Relaxed structures from a DFT study of Cr on Mo's site beside an adatom of H in free-standing monolayer 2H-MoS2

They can include metastable forms and reference structures, such as a clean host or a free molecule. Learned potentials proposed many of the starting structures, and made any amorphous part.

A slab (CrHMo35S72, charge +1), relaxed in r2SCAN+rVV10:
109
Lattice="19.0338 0 0 -9.5169 16.4837 0 0 0 19" pbc="T T F"
S 6.344 1.832 7.347
S 9.515 1.833 7.344
S 12.688 1.833 7.35
S 15.858 1.836 7.346
S 1.586 4.568 7.349
S 4.76 4.576 7.347
S 7.93 4.578 7.345
S 11.102 4.579 7.344
S 14.274 4.58 7.345
S -3.171 7.32 7.345
S 0.001 7.32 7.346
S 3.173 7.32 7.346
S 6.346 7.323 7.345
S 9.517 7.324 7.345
S 12.689 7.326 7.344
S -4.763 10.076 7.346
S -1.587 10.072 7.345
S 1.588 10.072 7.345
S 4.762 10.07 7.347
S 11.104 10.071 7.347
S -3.177 12.824 7.347
S 0 12.822 7.345
S 6.351 12.817 7.349
S 9.52 12.813 7.347
S -4.767 15.571 7.349
S -1.59 15.57 7.346
S 1.585 15.571 7.346
S 4.76 15.573 7.348
S 0.014 1.765 7.404
S 3.175 1.832 7.352
S -1.579 4.562 7.351
S 7.932 10.07 7.352
S -6.355 12.834 7.353
S 3.178 12.823 7.35
S -7.98 15.612 7.405
S 8 15.606 7.456
Cr 0.055 0.031 8.931
Mo 3.174 0.005 8.915
Mo 6.341 0.002 8.904
Mo 9.515 0.002 8.901
Mo 12.686 0 8.907
Mo 15.823 0.033 8.916
Mo 1.592 2.744 8.914
Mo 4.762 2.749 8.907
Mo 7.931 2.747 8.902
Mo 11.1 2.749 8.902
Mo 17.452 2.73 8.91
Mo 14.273 2.755 8.907
Mo 0.004 5.487 8.905
Mo 3.173 5.489 8.904
Mo 6.345 5.493 8.902
Mo 9.517 5.494 8.901
Mo 12.688 5.495 8.901
Mo 15.863 5.487 8.903
Mo -4.759 8.241 8.9
Mo -1.586 8.238 8.9
Mo 1.587 8.238 8.901
Mo 4.76 8.237 8.902
Mo 7.931 8.237 8.904
Mo 11.103 8.239 8.902
Mo -3.175 10.99 8.901
Mo 0.001 10.989 8.9
Mo 3.175 10.987 8.902
Mo 6.344 10.985 8.909
Mo 9.523 10.982 8.91
Mo 12.685 10.993 8.905
Mo -4.762 13.742 8.906
Mo -1.588 13.738 8.901
Mo 1.586 13.739 8.902
Mo 4.767 13.741 8.907
Mo 7.941 13.685 8.917
Mo 11.091 13.748 8.912
S 8.007 15.611 10.3
S 0.017 1.789 10.434
S -7.958 15.603 10.435
S 3.183 1.837 10.472
S 6.348 1.832 10.462
S 9.515 1.832 10.459
S 12.681 1.837 10.461
S 15.851 1.851 10.475
S -1.581 4.57 10.461
S 1.587 4.579 10.466
S 4.762 4.58 10.462
S 7.932 4.578 10.458
S 11.101 4.58 10.458
S 14.272 4.587 10.461
S -3.171 7.323 10.456
S 0 7.324 10.457
S 3.172 7.323 10.458
S 6.345 7.322 10.46
S 9.518 7.322 10.459
S 12.69 7.325 10.457
S -4.759 10.074 10.457
S -1.586 10.072 10.455
S 1.586 10.072 10.456
S 4.756 10.066 10.461
S 7.932 10.062 10.463
S 11.109 10.065 10.462
S -6.348 12.829 10.462
S -3.173 12.821 10.458
S 0 12.82 10.456
S 3.173 12.82 10.457
S 6.338 12.808 10.471
S 9.529 12.8 10.477
S -4.756 15.568 10.467
S -1.588 15.569 10.458
S 1.579 15.568 10.459
S 4.745 15.568 10.47
H 8.042 15.634 11.656

A slab (CrHMo35S72, charge +1, net moment 2 μB), relaxed in r2SCAN+rVV10:
109
Lattice="19.0338 0 0 -9.5169 16.4837 0 0 0 19" pbc="T T F"
S 3.189 1.839 7.323
S 6.361 1.834 7.343
S 0.008 1.863 7.324
S 1.593 4.613 7.333
S 4.77 4.589 7.342
S -7.897 15.556 7.323
S -4.725 15.554 7.334
S 9.527 1.832 7.363
S 12.693 1.828 7.389
S 15.85 1.792 7.41
S -1.598 4.58 7.364
S 7.939 4.582 7.358
S 11.105 4.577 7.371
S 14.271 4.568 7.377
S -3.178 7.324 7.364
S -0.003 7.336 7.352
S 3.178 7.339 7.353
S 6.351 7.332 7.363
S 9.518 7.327 7.37
S 12.686 7.323 7.37
S -4.762 10.068 7.364
S -1.586 10.072 7.361
S 1.59 10.079 7.365
S 4.762 10.078 7.377
S 7.931 10.076 7.388
S 11.093 10.073 7.377
S -6.349 12.809 7.365
S -3.164 12.811 7.353
S 0.008 12.82 7.365
S 3.18 12.824 7.388
S 6.351 12.826 7.428
S 9.479 12.827 7.41
S -1.571 15.565 7.354
S 1.593 15.567 7.377
S 4.767 15.568 7.428
S 7.971 15.589 7.585
Cr 0.143 0.077 8.752
Mo 6.354 0.003 8.9
Mo 9.515 0.001 8.921
Mo -1.586 2.746 8.919
Mo 4.763 2.749 8.889
Mo 7.934 2.748 8.911
Mo 11.1 2.749 8.932
Mo 14.275 2.747 8.95
Mo 1.594 2.775 8.869
Mo 0.004 5.501 8.903
Mo 3.181 5.5 8.899
Mo 6.348 5.495 8.91
Mo 9.518 5.494 8.923
Mo 12.688 5.493 8.929
Mo 15.856 5.495 8.923
Mo -1.587 8.241 8.916
Mo 1.586 8.242 8.913
Mo 4.759 8.238 8.921
Mo 7.932 8.236 8.931
Mo 11.102 8.238 8.929
Mo 14.274 8.24 8.923
Mo -3.172 10.987 8.916
Mo -0.001 10.987 8.919
Mo 3.169 10.984 8.934
Mo 9.517 10.986 8.95
Mo 12.688 10.983 8.924
Mo -4.75 13.734 8.904
Mo -1.585 13.734 8.913
Mo 1.582 13.734 8.934
Mo 11.102 13.734 8.92
Mo -6.314 16.475 8.87
Mo 12.673 0.002 8.953
Mo 6.34 10.972 8.952
Mo 4.746 13.727 8.97
Mo 7.912 13.7 9.027
Mo 6.305 16.482 9.027
S 0.021 1.78 10.369
S 3.17 1.828 10.428
S 1.593 4.579 10.447
S -7.964 15.61 10.372
S -4.753 15.572 10.448
S 6.34 1.833 10.456
S 9.506 1.833 10.478
S 12.674 1.842 10.502
S 15.866 1.861 10.519
S -1.575 4.583 10.464
S 4.759 4.572 10.456
S 7.927 4.575 10.471
S 11.098 4.582 10.485
S 14.274 4.59 10.491
S -3.17 7.328 10.478
S 0.002 7.325 10.468
S 3.17 7.318 10.467
S 6.341 7.314 10.478
S 9.518 7.318 10.485
S 12.691 7.325 10.484
S -4.755 10.073 10.478
S -1.588 10.071 10.473
S 1.578 10.064 10.478
S 4.744 10.05 10.492
S 7.933 10.052 10.502
S 11.114 10.064 10.491
S -6.335 12.827 10.465
S -3.172 12.82 10.468
S -0.011 12.816 10.479
S 3.147 12.804 10.504
S 6.307 12.766 10.532
S 9.547 12.805 10.52
S -1.593 15.568 10.468
S 1.56 15.565 10.493
S 4.694 15.56 10.532
S 7.821 15.501 10.726
H 6.983 15.017 11.677

A slab (CrHMo35S72, charge +1, net moment 2 μB), relaxed in r2SCAN+rVV10:
109
Lattice="19.0338 0 0 -9.5169 16.4837 0 0 0 19" pbc="T T F"
S -1.587 4.592 7.35
S 4.728 15.567 7.35
S -0.012 1.765 7.434
S 3.179 1.825 7.362
S 6.346 1.83 7.358
S 9.509 1.833 7.357
S 12.67 1.835 7.363
S 15.84 1.853 7.368
S 1.585 4.563 7.358
S 4.758 4.575 7.358
S 7.926 4.58 7.355
S 11.094 4.582 7.357
S 14.262 4.589 7.357
S -3.173 7.327 7.356
S 0.004 7.321 7.358
S 3.174 7.32 7.355
S 6.344 7.324 7.355
S 9.513 7.327 7.355
S 12.685 7.33 7.354
S -4.755 10.071 7.356
S -1.581 10.07 7.356
S 1.592 10.07 7.356
S 4.762 10.07 7.358
S 7.932 10.073 7.363
S 11.106 10.07 7.357
S -6.335 12.816 7.365
S -3.164 12.816 7.357
S 0.005 12.818 7.357
S 3.179 12.821 7.366
S 6.353 12.821 7.36
S 9.526 12.815 7.361
S -7.902 15.568 7.377
S -4.741 15.562 7.362
S -1.582 15.565 7.357
S 1.577 15.568 7.361
S 7.999 15.637 7.505
Mo 6.356 -0.001 8.917
Mo 9.512 0.001 8.916
Mo 12.67 0.001 8.924
Mo 15.745 0.032 8.93
Mo 1.599 2.741 8.921
Mo 4.764 2.744 8.917
Mo 7.927 2.75 8.914
Mo 11.088 2.751 8.916
Mo 14.253 2.763 8.921
Mo 17.414 2.796 8.92
Mo 0.001 5.487 8.915
Mo 3.171 5.49 8.914
Mo 6.343 5.494 8.913
Mo 9.51 5.497 8.912
Mo 12.68 5.503 8.913
Mo 15.855 5.498 8.915
Mo -4.76 8.242 8.912
Mo -1.584 8.239 8.912
Mo 1.59 8.238 8.912
Mo 4.759 8.238 8.913
Mo 7.929 8.239 8.914
Mo 11.1 8.241 8.913
Mo -6.339 10.981 8.916
Mo -3.167 10.985 8.913
Mo 0.005 10.985 8.913
Mo 3.177 10.984 8.915
Mo 6.342 10.987 8.92
Mo 9.527 10.983 8.92
Mo -7.918 13.729 8.925
Mo -4.744 13.73 8.918
Mo -1.58 13.733 8.915
Mo 1.585 13.736 8.917
Mo 4.767 13.743 8.922
Mo 7.942 13.68 8.929
Cr -9.309 16.429 8.938
Mo -6.316 16.478 8.927
S 8.004 15.634 10.294
S -0.003 1.783 10.418
S 3.185 1.832 10.481
S 6.349 1.832 10.474
S 9.507 1.834 10.473
S 12.664 1.841 10.476
S 15.832 1.867 10.478
S -1.588 4.6 10.484
S 1.588 4.572 10.474
S 4.759 4.579 10.47
S 7.927 4.581 10.47
S 11.093 4.585 10.47
S 14.26 4.597 10.474
S -3.173 7.33 10.469
S 0.004 7.324 10.468
S 3.173 7.321 10.47
S 6.343 7.323 10.47
S 9.513 7.325 10.47
S 12.685 7.33 10.47
S -4.752 10.069 10.471
S -1.581 10.069 10.469
S 1.59 10.068 10.47
S 4.757 10.065 10.473
S 7.932 10.065 10.472
S 11.11 10.064 10.474
S -6.329 12.809 10.474
S -3.161 12.812 10.473
S 0.003 12.815 10.472
S 3.174 12.816 10.47
S 6.343 12.81 10.485
S 9.533 12.801 10.487
S -7.884 15.558 10.489
S -4.731 15.56 10.479
S -1.581 15.564 10.474
S 1.57 15.566 10.476
S 4.717 15.561 10.502
H 8.004 15.629 11.65

A slab (CrHMo35S72, charge +1), relaxed in HSE06:
109
Lattice="18.902 0 0 -9.451 16.3696 0 0 0 19" pbc="T T F"
S 12.602 7.276 7.35
S 0.015 1.749 7.414
S 3.151 1.819 7.358
S 6.3 1.82 7.352
S 9.451 1.821 7.351
S 12.602 1.821 7.359
S 15.748 1.823 7.355
S -1.567 4.528 7.359
S 1.575 4.537 7.355
S 4.727 4.545 7.352
S 7.876 4.547 7.35
S 11.026 4.547 7.35
S 14.177 4.548 7.353
S -3.149 7.27 7.352
S 0.002 7.269 7.352
S 3.152 7.271 7.352
S 6.302 7.274 7.351
S 9.452 7.275 7.35
S -4.729 10.008 7.352
S -1.575 10.003 7.351
S 1.578 10.003 7.351
S 4.729 10.002 7.354
S 7.878 10.003 7.359
S 11.027 10.003 7.353
S -6.313 12.748 7.359
S -3.155 12.736 7.352
S 0.001 12.734 7.351
S 3.158 12.736 7.359
S 6.308 12.73 7.359
S 9.453 12.727 7.355
S -7.928 15.507 7.414
S -4.734 15.465 7.355
S -1.579 15.463 7.352
S 1.575 15.464 7.354
S 4.728 15.467 7.359
S 7.947 15.501 7.47
Cr 0.055 0.032 8.934
Mo 3.15 0.005 8.913
Mo 6.297 0.004 8.901
Mo 9.449 0.003 8.9
Mo 12.599 0 8.908
Mo 15.716 0.034 8.92
Mo 1.579 2.725 8.913
Mo 4.729 2.73 8.904
Mo 7.876 2.729 8.899
Mo 11.024 2.731 8.902
Mo 14.176 2.737 8.908
Mo 17.334 2.709 8.912
Mo -3.148 5.45 8.902
Mo 0.004 5.45 8.903
Mo 3.152 5.451 8.901
Mo 6.302 5.456 8.899
Mo 9.452 5.457 8.899
Mo 12.601 5.458 8.9
Mo -4.725 8.185 8.898
Mo -1.574 8.182 8.898
Mo 1.576 8.182 8.899
Mo 4.727 8.181 8.9
Mo 7.877 8.181 8.902
Mo 11.027 8.184 8.9
Mo -6.305 10.918 8.902
Mo -3.152 10.915 8.898
Mo 0.001 10.914 8.898
Mo 3.154 10.911 8.901
Mo 6.3 10.91 8.908
Mo 9.459 10.908 8.908
Mo -4.729 13.648 8.903
Mo -1.577 13.643 8.899
Mo 1.576 13.644 8.901
Mo 4.735 13.647 8.909
Mo 7.888 13.593 8.92
Mo 11.013 13.657 8.912
S 7.954 15.505 10.298
S 0.02 1.778 10.425
S 9.449 1.821 10.449
S 7.877 4.548 10.447
S 11.025 4.55 10.448
S -3.149 7.274 10.446
S 0.001 7.274 10.447
S 3.151 7.272 10.447
S 6.302 7.272 10.449
S 9.453 7.273 10.448
S 12.603 7.276 10.447
S -4.726 10.006 10.446
S -1.575 10.003 10.444
S 1.575 10.002 10.447
S -3.151 12.733 10.447
S -0.001 12.732 10.447
S 3.15 12.732 10.449
S -7.901 15.497 10.426
S -1.577 15.462 10.447
S 3.162 1.825 10.462
S 6.305 1.821 10.451
S 12.594 1.825 10.453
S 15.741 1.841 10.47
S -1.569 4.539 10.451
S 1.578 4.549 10.455
S 4.729 4.549 10.451
S 14.174 4.557 10.452
S 4.723 9.996 10.451
S 7.878 9.993 10.453
S 11.034 9.996 10.452
S -6.304 12.741 10.452
S 6.294 12.718 10.464
S 9.465 12.711 10.47
S -4.723 15.461 10.455
S 1.567 15.461 10.451
S 4.711 15.461 10.464
H 7.98 15.521 11.65

A slab (CrHMo35S72, charge +1, net moment 2 μB), relaxed in HSE06:
109
Lattice="18.902 0 0 -9.451 16.3696 0 0 0 19" pbc="T T F"
S 3.176 1.827 7.335
S 0.003 1.882 7.33
S 1.587 4.585 7.347
S -7.83 15.433 7.315
S 6.318 1.823 7.361
S 9.461 1.82 7.382
S 12.608 1.817 7.408
S 15.749 1.773 7.435
S 11.029 4.545 7.389
S 14.172 4.536 7.393
S -1.587 4.565 7.376
S 4.738 4.561 7.358
S 7.885 4.551 7.375
S -3.158 7.276 7.383
S -0.002 7.288 7.368
S 3.156 7.29 7.368
S 6.307 7.281 7.38
S 9.452 7.276 7.387
S 12.598 7.272 7.388
S -4.73 10 7.383
S -1.577 10.005 7.378
S 1.577 10.01 7.381
S 4.727 10.007 7.392
S 7.875 10.005 7.405
S 11.017 10.002 7.395
S -6.307 12.72 7.382
S -3.147 12.726 7.373
S 0.005 12.733 7.383
S 3.156 12.734 7.407
S 6.305 12.733 7.441
S 9.412 12.734 7.431
S -4.696 15.45 7.352
S -1.563 15.458 7.373
S 1.58 15.461 7.398
S 4.724 15.453 7.445
S 7.903 15.474 7.596
Cr 0.184 0.07 8.754
Mo 3.179 0.007 8.879
Mo 6.308 0.002 8.911
Mo 9.447 0.002 8.933
Mo 4.733 2.735 8.899
Mo 7.88 2.731 8.921
Mo 11.024 2.729 8.943
Mo -1.559 2.755 8.927
Mo 1.59 2.754 8.875
Mo 0.005 5.469 8.912
Mo 3.16 5.467 8.908
Mo 6.305 5.457 8.92
Mo 9.452 5.456 8.933
Mo 12.602 5.455 8.939
Mo 15.744 5.457 8.933
Mo -1.575 8.186 8.925
Mo 1.575 8.185 8.922
Mo 4.725 8.182 8.929
Mo 7.877 8.179 8.94
Mo 11.026 8.18 8.939
Mo 14.174 8.185 8.934
Mo -3.152 10.912 8.927
Mo -0.003 10.913 8.929
Mo 3.146 10.907 8.943
Mo 12.601 10.908 8.935
Mo -4.722 13.641 8.916
Mo -1.576 13.641 8.925
Mo 1.568 13.639 8.945
Mo 11.024 13.635 8.933
Mo 12.585 0.002 8.966
Mo 14.18 2.731 8.96
Mo 6.291 10.894 8.961
Mo 9.452 10.904 8.96
Mo 4.711 13.629 8.982
Mo 7.852 13.588 9.042
Mo 6.241 16.35 9.037
S 0.018 1.794 10.374
S 3.155 1.817 10.433
S 1.588 4.551 10.449
S -7.904 15.493 10.396
S 6.296 1.823 10.458
S 9.44 1.822 10.482
S 12.589 1.833 10.505
S 15.762 1.84 10.517
S 4.726 4.545 10.458
S 7.873 4.545 10.474
S -1.563 4.569 10.471
S 11.022 4.55 10.487
S 14.175 4.559 10.495
S -3.149 7.28 10.479
S 0.003 7.277 10.47
S 3.148 7.27 10.469
S 6.297 7.264 10.478
S 9.452 7.267 10.487
S 12.603 7.275 10.486
S -4.723 10.004 10.481
S -1.578 10.003 10.475
S 1.565 9.994 10.48
S 4.709 9.978 10.494
S 7.876 9.98 10.503
S 11.038 9.992 10.494
S -6.291 12.738 10.473
S -3.153 12.734 10.471
S -0.014 12.728 10.482
S 3.122 12.712 10.506
S 6.257 12.667 10.541
S 9.485 12.708 10.524
S 4.649 15.444 10.541
S -4.726 15.469 10.452
S -1.585 15.462 10.472
S 1.546 15.458 10.496
S 7.753 15.376 10.723
H 6.925 14.909 11.685

A slab (CrHMo35S72, charge +1, net moment 2 μB), relaxed in HSE06:
109
Lattice="18.902 0 0 -9.451 16.3696 0 0 0 19" pbc="T T F"
S -0.01 1.766 7.436
S 3.158 1.814 7.369
S 6.304 1.819 7.362
S 9.444 1.822 7.361
S 12.583 1.823 7.368
S 15.732 1.842 7.377
S 1.577 4.54 7.361
S 4.726 4.546 7.362
S 7.873 4.549 7.359
S -1.576 4.567 7.353
S 11.018 4.552 7.361
S 14.164 4.559 7.361
S -3.151 7.279 7.359
S 0.005 7.274 7.361
S 3.153 7.273 7.359
S 6.301 7.275 7.359
S 9.448 7.277 7.359
S 12.598 7.28 7.358
S -4.72 10.002 7.359
S -1.569 10.002 7.359
S 1.581 10.003 7.36
S 4.728 10.001 7.362
S 7.877 10.005 7.369
S 11.03 10.001 7.362
S -6.285 12.725 7.369
S -3.139 12.728 7.361
S 0.006 12.73 7.361
S 3.156 12.733 7.371
S 6.304 12.729 7.366
S 9.46 12.728 7.37
S -7.831 15.453 7.38
S -4.701 15.454 7.366
S -1.569 15.458 7.361
S 1.565 15.461 7.365
S 4.691 15.459 7.355
S 7.937 15.523 7.514
Mo 6.316 0 8.913
Mo 9.447 0.002 8.912
Mo 12.58 0.001 8.921
Mo 15.631 0.027 8.93
Mo 1.592 2.736 8.918
Mo 4.732 2.727 8.914
Mo 7.874 2.732 8.91
Mo 11.012 2.734 8.912
Mo 14.152 2.747 8.918
Mo -1.606 2.786 8.918
Mo -3.156 5.464 8.911
Mo 0.001 5.455 8.911
Mo 3.151 5.457 8.909
Mo 6.3 5.458 8.909
Mo 9.446 5.46 8.908
Mo 12.593 5.466 8.909
Mo -4.726 8.186 8.908
Mo -1.572 8.185 8.907
Mo 1.58 8.184 8.908
Mo 4.727 8.182 8.909
Mo 7.875 8.183 8.91
Mo 11.025 8.185 8.909
Mo -6.293 10.904 8.912
Mo -3.143 10.909 8.909
Mo 0.006 10.911 8.909
Mo 3.154 10.909 8.912
Mo 6.296 10.91 8.918
Mo 9.462 10.907 8.917
Mo -7.853 13.63 8.924
Mo -4.707 13.635 8.915
Mo -1.567 13.638 8.911
Mo 1.574 13.642 8.913
Mo 4.731 13.648 8.921
Mo 7.877 13.579 8.929
Cr -9.246 16.322 8.94
Mo -6.263 16.362 8.925
S 7.937 15.518 10.296
S 0 1.788 10.413
S 3.164 1.823 10.468
S 6.307 1.821 10.462
S 9.442 1.823 10.461
S 12.576 1.83 10.465
S 15.724 1.859 10.465
S -1.576 4.576 10.473
S 1.579 4.55 10.463
S 4.728 4.55 10.458
S 7.873 4.551 10.458
S 11.017 4.555 10.458
S 14.161 4.568 10.462
S -3.151 7.282 10.457
S 0.004 7.278 10.456
S 3.152 7.274 10.458
S 6.3 7.274 10.458
S 9.449 7.275 10.458
S 12.599 7.281 10.458
S -4.717 9.999 10.459
S -1.569 10.001 10.457
S 1.578 10 10.458
S 4.722 9.994 10.462
S 7.877 9.995 10.461
S 11.035 9.994 10.463
S -6.277 12.716 10.464
S -3.136 12.724 10.462
S 0.004 12.727 10.46
S 3.149 12.727 10.46
S 6.292 12.715 10.477
S 9.469 12.711 10.475
S -7.81 15.44 10.485
S -4.69 15.451 10.469
S -1.568 15.457 10.462
S 1.557 15.459 10.465
S 4.677 15.453 10.494
H 7.914 15.501 11.647

A slab (CrHMo35S72, charge +1), relaxed in HSE06:
109
Lattice="18.902 0 0 -9.451 16.3696 0 0 0 19" pbc="T T F"
S 6.304 1.82 7.348
S 9.452 1.82 7.347
S 1.579 4.548 7.35
S 4.73 4.547 7.348
S 7.878 4.547 7.346
S 11.026 4.547 7.347
S 14.176 4.549 7.349
S -3.148 7.273 7.348
S 0.003 7.274 7.348
S 3.153 7.274 7.348
S 6.303 7.273 7.347
S 9.452 7.273 7.347
S 12.603 7.275 7.346
S -4.725 10.004 7.348
S -1.573 10.003 7.347
S 1.579 10.003 7.348
S 11.029 9.999 7.349
S -3.148 12.733 7.348
S 0.003 12.733 7.348
S -1.574 15.461 7.348
S 0.014 1.784 7.399
S 3.156 1.821 7.356
S 12.6 1.82 7.356
S 15.748 1.825 7.357
S -1.569 4.544 7.353
S 4.727 9.998 7.351
S 7.877 9.999 7.356
S -6.299 12.736 7.353
S 3.155 12.733 7.356
S 6.298 12.72 7.353
S 9.455 12.723 7.357
S -7.897 15.487 7.399
S -4.721 15.461 7.35
S 1.573 15.462 7.351
S 4.715 15.462 7.353
S 7.926 15.488 7.469
Cr 0.073 0.04 8.932
Mo 3.172 0.004 8.909
Mo 6.305 0.001 8.898
Mo 9.45 0.002 8.897
Mo 12.593 -0.002 8.906
Mo 15.69 0.027 8.918
Mo -1.574 2.734 8.908
Mo 1.591 2.743 8.909
Mo 4.734 2.731 8.9
Mo 7.878 2.729 8.896
Mo 11.023 2.73 8.898
Mo 14.173 2.739 8.905
Mo -3.15 5.456 8.899
Mo 0.005 5.458 8.9
Mo 3.155 5.457 8.898
Mo 6.304 5.456 8.896
Mo 9.453 5.456 8.895
Mo 12.601 5.458 8.896
Mo -4.724 8.184 8.895
Mo -1.573 8.184 8.895
Mo 1.578 8.184 8.896
Mo 4.728 8.18 8.897
Mo 7.878 8.179 8.898
Mo 11.029 8.181 8.896
Mo -6.3 10.911 8.899
Mo -3.149 10.913 8.895
Mo 0.003 10.913 8.895
Mo 3.153 10.909 8.899
Mo 6.296 10.904 8.906
Mo 9.46 10.902 8.905
Mo -7.868 13.637 8.908
Mo -4.721 13.643 8.9
Mo -1.573 13.642 8.896
Mo 1.574 13.643 8.899
Mo 4.73 13.643 8.908
Mo 7.87 13.572 8.918
S 7.93 15.49 10.303
S 0.019 1.811 10.435
S 6.308 1.82 10.447
S 9.449 1.821 10.446
S 7.879 4.547 10.444
S 11.025 4.55 10.445
S 4.732 4.551 10.447
S 14.173 4.559 10.449
S -3.148 7.277 10.444
S 0.002 7.279 10.445
S 3.152 7.275 10.446
S 6.303 7.271 10.446
S 9.454 7.271 10.445
S 12.604 7.275 10.444
S -4.722 10.002 10.444
S -1.573 10.003 10.443
S 1.575 10.002 10.445
S 4.721 9.992 10.45
S 11.036 9.992 10.449
S -3.145 12.73 10.445
S 0 12.73 10.445
S 3.147 12.728 10.447
S -7.872 15.478 10.435
S -1.573 15.46 10.446
S 1.564 15.459 10.45
S 3.166 1.826 10.456
S 12.591 1.826 10.45
S 15.74 1.844 10.462
S -1.57 4.554 10.451
S 1.582 4.56 10.453
S 7.878 9.989 10.45
S -6.291 12.73 10.451
S 6.284 12.707 10.467
S 9.468 12.707 10.462
S -4.71 15.457 10.453
S 4.697 15.456 10.467
H 7.933 15.492 11.654

A slab (CrHMo35S72, net moment 1 μB), relaxed in HSE06:
109
Lattice="18.902 0 0 -9.451 16.3696 0 0 0 19" pbc="T T F"
S -0.001 1.842 7.35
S 3.162 1.825 7.353
S 6.313 1.82 7.368
S 9.461 1.82 7.387
S 12.609 1.817 7.412
S 15.745 1.786 7.44
S -1.583 4.542 7.394
S 11.031 4.547 7.397
S 14.177 4.539 7.407
S 1.577 4.57 7.36
S 4.733 4.557 7.368
S 7.884 4.551 7.382
S -3.154 7.273 7.394
S -0.003 7.28 7.381
S 3.154 7.285 7.378
S 6.307 7.283 7.387
S 9.454 7.28 7.397
S 12.601 7.275 7.399
S -4.729 10.002 7.394
S -1.576 10.003 7.386
S 1.579 10.008 7.387
S 4.731 10.011 7.398
S 7.878 10.011 7.412
S 11.019 10.008 7.407
S -6.309 12.727 7.394
S -3.147 12.727 7.381
S 0.006 12.732 7.387
S 3.161 12.738 7.407
S 6.314 12.746 7.441
S 9.42 12.742 7.44
S -7.856 15.447 7.35
S -4.705 15.449 7.36
S -1.565 15.458 7.378
S 1.585 15.461 7.398
S 4.745 15.464 7.441
S 7.921 15.486 7.557
Cr 0.135 0.078 8.803
Mo 3.173 -0.001 8.895
Mo 6.306 -0.001 8.917
Mo 9.45 0 8.934
Mo 1.587 2.748 8.895
Mo 4.732 2.732 8.908
Mo 7.878 2.729 8.926
Mo 11.025 2.729 8.947
Mo 17.324 2.729 8.949
Mo -3.149 5.458 8.946
Mo 0.004 5.46 8.926
Mo 3.153 5.461 8.917
Mo 6.303 5.458 8.926
Mo 9.452 5.457 8.939
Mo 12.602 5.457 8.948
Mo -4.724 8.185 8.944
Mo -1.575 8.185 8.935
Mo 1.575 8.186 8.929
Mo 4.725 8.183 8.935
Mo 7.877 8.183 8.947
Mo 11.027 8.185 8.948
Mo -6.299 10.913 8.946
Mo -3.149 10.913 8.935
Mo 0 10.913 8.934
Mo 3.148 10.911 8.945
Mo -4.72 13.643 8.926
Mo -1.574 13.641 8.929
Mo 1.572 13.64 8.944
Mo 11.025 13.638 8.949
Mo 12.592 0 8.963
Mo 15.72 0.001 9.035
Mo 14.175 2.73 8.968
Mo 6.296 10.904 8.963
Mo 9.452 10.91 8.969
Mo 4.718 13.637 8.978
Mo 7.861 13.613 9.035
S 0.021 1.774 10.412
S 3.151 1.819 10.443
S -7.904 15.5 10.412
S 6.296 1.819 10.464
S 9.441 1.819 10.483
S 12.588 1.825 10.508
S 15.757 1.851 10.529
S 1.582 4.543 10.464
S 4.724 4.542 10.464
S 7.871 4.544 10.478
S 11.022 4.549 10.492
S -1.561 4.553 10.486
S 14.177 4.56 10.502
S -3.145 7.279 10.49
S 0.004 7.274 10.477
S 3.148 7.269 10.475
S 6.296 7.266 10.483
S 9.451 7.27 10.492
S 12.604 7.277 10.494
S -4.719 10.006 10.49
S -1.574 10.004 10.482
S 1.569 9.997 10.484
S 4.713 9.986 10.495
S 7.875 9.988 10.508
S 11.038 9.997 10.502
S -6.288 12.74 10.486
S -3.149 12.736 10.477
S -0.008 12.729 10.483
S 3.13 12.72 10.504
S 6.267 12.687 10.535
S 9.482 12.72 10.529
S -4.725 15.468 10.464
S -1.582 15.461 10.475
S 1.554 15.457 10.495
S 4.67 15.453 10.535
S 7.773 15.4 10.725
H 6.915 14.905 11.65
